Relaxed crystal structures

FeCo2Zn (Fm-3m), relaxed in PBE:
{"group": "Fm-3m", "cell": {"a": 5.7}, "sites": [["Co", "8c", 0.25, 0.25, 0.25], ["Fe", "4a", 0, 0, 0], ["Zn", "4b", 0.5, 0.5, 0.5]]}
